Relaxed surfaces of Y2Mn2O7 (Fd-3m)

Miller indices refer to the conventional cell with roughly a = 9.9 Å. A slab's termination, or an adsorbate's site, needn't be the most stable one. Unless it was free, the lattice is the bulk crystal's, which may come from another functional.

A (111) slab (8 Mn, 28 O and 8 Y atoms, net moment 24 μB), relaxed in r2SCAN with the first 18 atoms held:
44
Lattice="6.9989 0 0 -3.4995 6.0612 0 0 0 25.3005" pbc="T T F"
O 3.832 0.192 11.05
O 6.666 0.192 11.05
O 5.249 2.647 11.05
Mn 0 2.02 11.493
Mn 3.499 2.02 11.493
Y -1.75 5.051 11.493
Mn 1.75 5.051 11.493
O 1.75 1.394 11.936
O 0.333 3.849 11.936
O 3.167 3.849 11.936
O -0.333 1.828 13.365
O 3.832 1.828 13.365
O 1.75 5.435 13.365
O -1.75 5.051 13.636
Y 1.75 1.01 14.35
Mn 5.249 1.01 14.35
Y 0 4.041 14.35
Y 3.499 4.041 14.35
O 5.249 1.01 7.849
O 1.75 1.414 7.762
O 0.35 3.839 7.762
O 3.15 3.839 7.762
Mn 1.75 3.031 8.482
Y 3.554 0.032 8.686
Y 6.944 0.032 8.686
Y 5.249 2.968 8.686
O -1.75 5.051 9.347
O 0.312 2.201 9.683
O 3.187 2.201 9.683
O 1.75 4.69 9.683
O 3.8 0.174 15.317
O 6.698 0.174 15.317
O 5.249 2.683 15.317
O 1.75 3.031 15.252
O 1.75 0.633 16.958
O -0.327 4.23 16.958
O 3.826 4.23 16.958
Mn 3.564 0.037 17.151
Mn 6.935 0.037 17.151
Mn 5.249 2.957 17.151
Y 1.75 3.031 17.378
O -0.358 1.813 17.691
O 3.858 1.813 17.691
O 1.75 5.465 17.691

A (211) slab (24 Mn, 84 O and 24 Y atoms, net moment 72 μB), relaxed in r2SCAN:
132
Lattice="6.9989 0 0 0 17.1438 0 0 0 27.4225" pbc="T T F"
O 0.431 6.252 7.422
O 3.123 5.816 7.47
Y 3.86 0.461 8
O 0.456 2.604 8.013
O 3.025 2.433 8.072
Mn 0.289 7.759 8.358
O 2.167 16.442 8.417
Y 5.076 5.437 8.525
Mn 1.805 5.508 8.535
O 5.601 7.755 8.478
O 1.765 12.26 8.511
O 5.255 12.421 8.479
Y 1.785 14.366 8.913
Mn 5.227 14.176 9.032
O 5.153 16.063 9.05
O 5.194 3.312 9.155
O 0.476 9.331 9.296
O 0.315 4.722 9.516
O 3.206 9.173 9.53
Mn 6.967 2.865 9.622
O 1.349 6.997 9.644
Y 3.469 11.465 9.594
Y 0.034 11.562 9.644
Mn 3.441 2.885 9.745
O 3.065 4.773 9.714
O 6.876 13.949 9.827
O 6.569 1.019 9.905
O 3.635 13.858 9.879
O 3.803 1.027 10.046
O 1.688 2.453 10.382
Y 1.554 0.133 10.477
O 5.176 6.329 10.569
Mn 1.804 8.774 10.62
Y 5.066 8.548 10.664
O 5.271 10.709 10.667
Mn 5.266 17.13 10.725
O 1.756 10.524 11.076
O 1.755 14.839 11.166
O 6.616 3.317 11.544
O 3.891 16.126 11.548
O 6.666 16.168 11.486
O 3.815 3.294 11.609
Y 6.955 5.688 11.606
Mn 0.032 14.33 11.748
Y 3.614 5.608 11.849
O 3.066 8.036 11.842
O 0.301 8.147 11.803
Mn 3.489 14.325 11.755
O 3.157 12.426 11.907
O 0.361 12.462 11.885
O 5.253 13.813 12.253
O 5.268 0.975 12.357
O 1.726 0.682 12.606
Y 1.702 2.848 12.688
Mn 5.259 2.844 12.698
O 1.711 5.038 12.669
Mn 1.757 11.446 12.707
Y 5.191 11.403 12.687
O 5.282 4.734 13.103
O 5.191 8.984 13.069
O 0.305 10.448 13.472
O 3.139 10.419 13.53
O 3.2 14.739 13.532
O 0.301 14.758 13.511
Mn 6.955 8.58 13.647
Y 3.506 -0.001 13.654
Y 0.006 0.001 13.769
Mn 3.455 8.564 13.775
O 3.8 2.386 13.911
O 6.699 2.405 13.891
O 6.638 6.725 13.893
O 3.804 6.696 13.95
O 1.783 12.409 14.32
O 1.692 8.16 14.354
Y 1.691 5.741 14.736
Mn 5.256 5.697 14.716
Mn 1.76 14.3 14.724
Y 5.202 14.296 14.734
O 5.211 12.106 14.754
O 5.225 16.461 14.816
O 1.769 16.169 15.065
O 1.754 3.33 15.169
O 3.86 4.682 15.537
O 6.657 4.718 15.516
O 3.8 8.997 15.619
O 6.566 9.108 15.581
Y 0.115 11.536 15.573
Mn 3.531 2.813 15.674
Mn 6.989 2.819 15.667
Y 3.456 11.456 15.817
O 0.316 13.849 15.813
O 0.392 1.018 15.874
O 3.166 0.975 15.936
O 3.116 13.827 15.878
O 5.255 2.305 16.256
O 5.256 6.62 16.347
Mn 1.766 0.014 16.698
O 1.771 6.435 16.755
Mn 5.304 8.37 16.802
Y 1.566 8.596 16.758
O 1.677 10.815 16.853
Y 5.054 17.011 16.946
O 5.188 14.691 17.04
O 0.304 16.117 17.376
O 0.135 3.286 17.544
O 3.07 16.124 17.517
O 3.377 3.195 17.595
O 6.564 12.37 17.709
Mn 6.941 14.259 17.678
Y 3.533 5.581 17.778
Y 6.968 5.679 17.828
O 4.848 10.147 17.779
Mn 3.468 14.278 17.8
O 6.705 7.971 17.892
O 3.815 12.422 17.906
O 3.976 7.812 18.126
O 1.695 13.832 18.268
O 1.654 1.081 18.373
Mn 1.728 2.968 18.391
Y 5.285 2.777 18.509
O 1.755 4.723 18.944
O 5.264 4.884 18.911
O 2.102 9.388 18.945
Mn 5.304 11.636 18.887
Y 1.577 11.706 18.897
O 5.666 0.702 19.005
Mn 3.788 9.385 19.065
O 3.955 14.54 19.409
O 6.524 14.711 19.35
Y 0.361 16.683 19.422
O 3.93 10.892 20.001
O 6.623 11.328 19.952

A (110) slab (12 Mn, 42 O and 12 Y atoms, net moment 36 μB), relaxed in r2SCAN with the first 22 atoms held:
66
Lattice="6.9989 0 0 0 9.898 0 0 0 24.3812" pbc="T T F"
O 3.832 1.237 11.149
O 6.666 1.237 11.149
O 0.333 8.661 11.149
O 3.167 8.661 11.149
Y 1.75 2.474 11.482
Mn 5.249 2.474 11.482
Mn 1.75 7.423 11.482
Y 5.249 7.423 11.482
O 3.832 3.712 11.814
O 6.666 3.712 11.814
O 0.333 6.186 11.814
O 3.167 6.186 11.814
Y 0 0 13.232
Y 3.499 0 13.232
O 1.75 1.237 13.232
O 5.249 1.707 13.232
O 1.75 4.182 13.232
Mn 0 4.949 13.232
Mn 3.499 4.949 13.232
O 5.249 5.716 13.232
O 1.75 8.19 13.232
O 5.249 8.661 13.232
O 3.807 3.528 7.641
O 6.692 3.528 7.641
O 0.307 6.37 7.641
O 3.192 6.37 7.641
Y 1.75 2.176 8.018
Y 5.249 7.722 8.018
Mn 5.249 2.552 8.151
Mn 1.75 7.346 8.151
O 3.881 1.215 8.356
O 6.617 1.215 8.356
O 0.382 8.683 8.356
O 3.117 8.683 8.356
Y 0 4.949 9.423
Y 3.499 4.949 9.423
O 1.75 3.612 9.594
O 5.249 6.286 9.594
Mn 0 0 9.704
Mn 3.499 0 9.704
O 1.75 0.768 9.747
O 5.249 9.13 9.747
O 5.249 3.345 9.754
O 1.75 6.553 9.754
O 3.812 3.721 14.652
O 6.686 3.721 14.652
O 0.312 6.177 14.652
O 3.187 6.177 14.652
Y 1.75 2.553 15.031
Mn 5.249 2.586 15.042
Mn 1.75 7.312 15.042
Y 5.249 7.345 15.031
O 3.761 1.305 15.343
O 6.737 1.305 15.343
O 0.262 8.593 15.343
O 3.237 8.593 15.343
Mn 0 0 16.542
Mn 3.499 0 16.542
Y 0 4.949 16.592
Y 3.499 4.949 16.592
O 5.249 3.345 16.699
O 1.75 6.553 16.699
O 1.75 3.689 16.833
O 5.249 6.209 16.833
O 1.75 0.373 16.948
O 5.249 9.525 16.948

A (331) slab (20 Mn, 70 O and 20 Y atoms, net moment 60 μB), relaxed in r2SCAN with the first 43 atoms held:
110
Lattice="6.9989 0 0 3.4995 15.2538 0 0 0 27.0853" pbc="T T F"
O 3.167 7.302 11.703
O 7.331 7.302 11.703
O 5.249 12.902 11.84
O 8.749 12.444 11.947
O 3.832 2.332 12.192
O 6.666 2.332 12.192
Y 1.75 3.613 12.231
Mn 5.249 3.613 12.231
Y 3.499 11.24 12.231
Y 6.999 11.24 12.231
O 3.832 4.893 12.271
O 6.666 4.893 12.271
O 5.249 10.035 12.515
O 8.749 9.578 12.623
O 3.832 15.178 12.759
O 6.666 15.178 12.759
O 5.249 7.169 13.191
Mn 3.499 6.423 13.367
Mn 6.999 6.423 13.367
Mn 5.249 14.05 13.367
Y 8.749 14.05 13.367
O 1.75 5.676 13.543
O 3.832 12.922 13.974
O 6.666 12.922 13.974
O 5.249 3.268 14.11
O 1.75 2.81 14.218
Y 3.499 1.606 14.502
Y 6.999 1.606 14.502
O 3.167 7.952 14.462
O 7.331 7.952 14.462
Y 5.249 9.233 14.502
Mn 8.749 9.233 14.502
O 3.167 10.513 14.542
O 7.331 10.513 14.542
O 5.249 0.401 14.786
O 5.249 15.198 14.894
O 3.832 5.544 15.03
O 6.666 5.544 15.03
O 8.749 12.789 15.461
Y 1.75 4.416 15.637
Mn 5.249 4.416 15.637
Mn 3.499 12.042 15.637
Mn 6.999 12.042 15.637
O 3.204 6.656 7.553
O 7.295 6.656 7.553
Y 5.249 7.958 7.658
O 3.128 9.109 7.776
O 7.37 9.109 7.776
Mn 8.749 7.723 7.854
O 3.791 3.727 8.221
O 6.707 3.727 8.221
O 8.749 11.183 8.814
Y 1.75 2.529 8.912
O 5.249 9.852 8.872
Mn 5.249 2.861 8.985
Mn 3.419 10.395 8.996
Mn 7.079 10.395 8.996
O 3.873 1.636 9.486
O 6.625 1.636 9.486
Y 3.498 5.502 9.515
Y 7 5.502 9.515
O 5.249 6.901 9.497
O 1.75 7.229 9.59
O 3.822 12.028 9.87
O 6.676 12.028 9.87
Y 8.749 13.34 9.931
O 3.871 14.48 10.03
O 6.627 14.48 10.03
O 1.75 4.298 10.11
Mn 5.249 13.299 10.13
O 5.249 4.054 10.325
O 3.21 9.536 10.542
O 7.289 9.536 10.542
O 1.75 1.526 10.922
Mn 3.514 0.792 11.084
Mn 6.985 0.792 11.084
Y 5.249 8.266 11.193
Mn 8.749 8.363 11.179
O 5.249 0.01 11.26
O 5.249 11.309 15.793
O 3.75 3.272 16.225
O 6.749 3.272 16.225
O 8.749 8.85 16.315
O 5.249 8.392 16.465
O 3.811 13.554 16.722
O 6.688 13.554 16.722
Y 3.454 7.193 16.779
Y 7.045 7.193 16.779
O 0.257 0.796 16.873
O 3.242 0.796 16.873
Mn 5.249 14.715 16.893
Y 8.749 14.742 16.864
O 5.249 5.529 17.098
O 1.75 5.935 17.111
O 3.19 11.147 17.24
O 7.309 11.147 17.24
Mn 3.501 2.329 17.726
Mn 6.998 2.329 17.726
O 1.75 2.769 18.033
Mn 8.749 9.918 17.984
Y 5.249 9.985 17.958
O 5.249 2.088 18.209
O 3.2 8.871 18.403
O 7.298 8.871 18.403
O 5.249 14.339 18.633
O 8.749 13.998 18.837
Y 3.477 12.661 18.887
Y 7.022 12.661 18.887
O 8.749 11.16 19.336
O 5.249 11.554 19.429
